Relaxed point defects in W3B4 (P-4m2)

Each is one defect in a periodic cell, named by the atoms that it adds and removes. Nearby atoms may have rearranged, and its site needn't be the most stable one. Unless it was free, the lattice is the bulk crystal's, which may come from another functional.

Cu in place of one W atom (B40CuW29), relaxed in r2SCAN:
70
Lattice="3.1434 6.2867 -6.8526 3.1434 6.2867 6.8526 6.2867 -3.1434 6.8526" pbc="T T T"
W 4.708 6.28 -4.347
W 3.139 4.665 -2.488
W 6.282 4.707 -2.473
B 4.715 3.143 -1.883
B 4.674 6.31 -1.919
B 1.567 1.574 -0.866
B 4.711 4.729 -0.875
B 7.863 4.713 -0.866
B 4.667 7.856 -0.942
W 3.159 3.136 0.007
W 6.271 3.151 0.007
W 6.282 6.283 0.011
W 6.292 9.436 0.016
B 4.706 7.855 0.846
B 1.577 1.567 0.9
B 4.711 1.57 0.892
B 4.719 4.717 0.892
B 7.853 4.72 0.9
B 7.856 7.862 0.893
B 6.289 1.552 1.881
B 3.141 4.734 1.881
B 9.43 4.715 1.883
B 6.295 7.854 1.908
B 6.278 11.001 1.937
B 3.137 1.566 1.951
B 6.293 4.721 1.951
W 4.713 -0.017 2.492
W 4.715 3.143 2.5
W 7.864 3.137 2.501
W 4.717 6.304 2.492
W 7.866 6.294 2.506
W 4.709 9.412 2.488
W 7.858 9.43 2.5
Cu 9.43 4.715 4.165
W 3.16 1.576 4.383
W 6.279 1.581 4.372
W 3.151 4.706 4.372
W 6.27 4.71 4.383
W 6.291 7.867 4.379
W 9.434 7.908 4.364
B 4.716 -0.002 4.946
B 7.852 -0.007 4.947
B 7.893 3.168 4.932
B 4.714 6.289 4.946
B 7.899 6.263 4.933
B 10.967 6.262 4.932
B 11.008 9.437 4.947
B 4.715 3.143 4.962
B 7.906 4.717 5.911
B 4.717 1.569 5.993
B 7.859 1.579 5.971
B 4.713 4.718 5.993
B 7.863 7.845 5.978
B 11.001 7.851 5.971
W 9.415 3.153 6.805
W 9.445 6.277 6.805
W 6.304 0.013 6.86
W 6.282 3.137 6.868
W 6.291 6.291 6.863
W 12.556 9.417 6.86
B 7.852 1.574 7.739
B 4.718 4.712 7.746
B 7.868 4.719 7.699
B 11.008 7.856 7.739
B 9.43 4.715 8.729
B 6.295 1.572 8.79
B 6.278 4.719 8.76
W 7.864 3.161 9.34
W 7.853 0.006 9.354
W 9.43 4.715 11.23

Cu in place of one B atom (B39CuW30), relaxed in r2SCAN:
70
Lattice="3.1434 6.2867 -6.8526 3.1434 6.2867 6.8526 6.2867 -3.1434 6.8526" pbc="T T T"
W 4.839 6.212 -4.335
W 3.136 4.734 -2.5
W 6.314 4.703 -2.481
B 4.715 3.143 -1.93
B 4.719 6.278 -1.915
B 4.731 9.434 -1.909
B 1.563 1.577 -0.859
B 4.72 4.716 -0.897
B 7.867 4.71 -0.859
B 4.715 7.861 -0.881
W 6.286 3.134 -0.027
W 3.144 3.153 -0.027
W 6.255 6.283 -0.012
W 6.286 9.417 -0.007
B 1.699 1.569 0.872
B 4.719 1.564 0.869
B 4.711 4.722 0.869
B 7.731 4.718 0.872
B 4.709 7.871 0.878
B 7.846 7.875 0.878
B 3.168 1.571 1.923
B 6.261 1.552 1.895
B 3.169 4.735 1.895
B 6.262 4.716 1.923
Cu 9.43 4.715 1.874
B 6.264 7.889 1.89
B 6.289 11.025 1.94
W 4.715 -0.013 2.491
W 4.715 3.143 2.478
W 7.742 3.069 2.517
W 1.688 3.218 2.517
W 4.715 6.3 2.491
W 7.735 6.361 2.518
W 7.858 9.43 2.501
W 6.265 1.574 4.348
W 3.165 4.712 4.348
W 3.148 1.559 4.369
W 6.282 4.727 4.369
W 9.43 4.715 4.407
W 9.437 7.839 4.353
W 6.259 7.871 4.372
B 7.843 3.14 4.944
B 7.855 6.295 4.938
B 4.709 -0.005 4.966
B 7.846 0.018 4.955
B 4.715 3.143 4.951
B 4.722 6.292 4.966
B 11.014 9.412 4.955
B 4.705 1.58 5.975
B 7.857 1.587 5.962
B 4.725 4.707 5.975
B 7.858 4.713 5.972
B 11.003 7.843 5.962
B 7.854 7.858 5.956
W 6.268 0.117 6.805
W 6.287 3.156 6.846
W 3.162 6.169 6.805
W 6.318 6.29 6.84
W 9.418 3.14 6.863
W 9.442 6.29 6.863
B 7.861 1.584 7.728
B 4.727 4.698 7.731
B 7.865 4.702 7.731
B 11 7.846 7.728
B 6.309 4.684 8.743
B 6.285 1.549 8.793
B 9.43 4.715 8.773
W 7.859 3.137 9.353
W 11.001 6.293 9.353
W 9.43 4.715 11.242
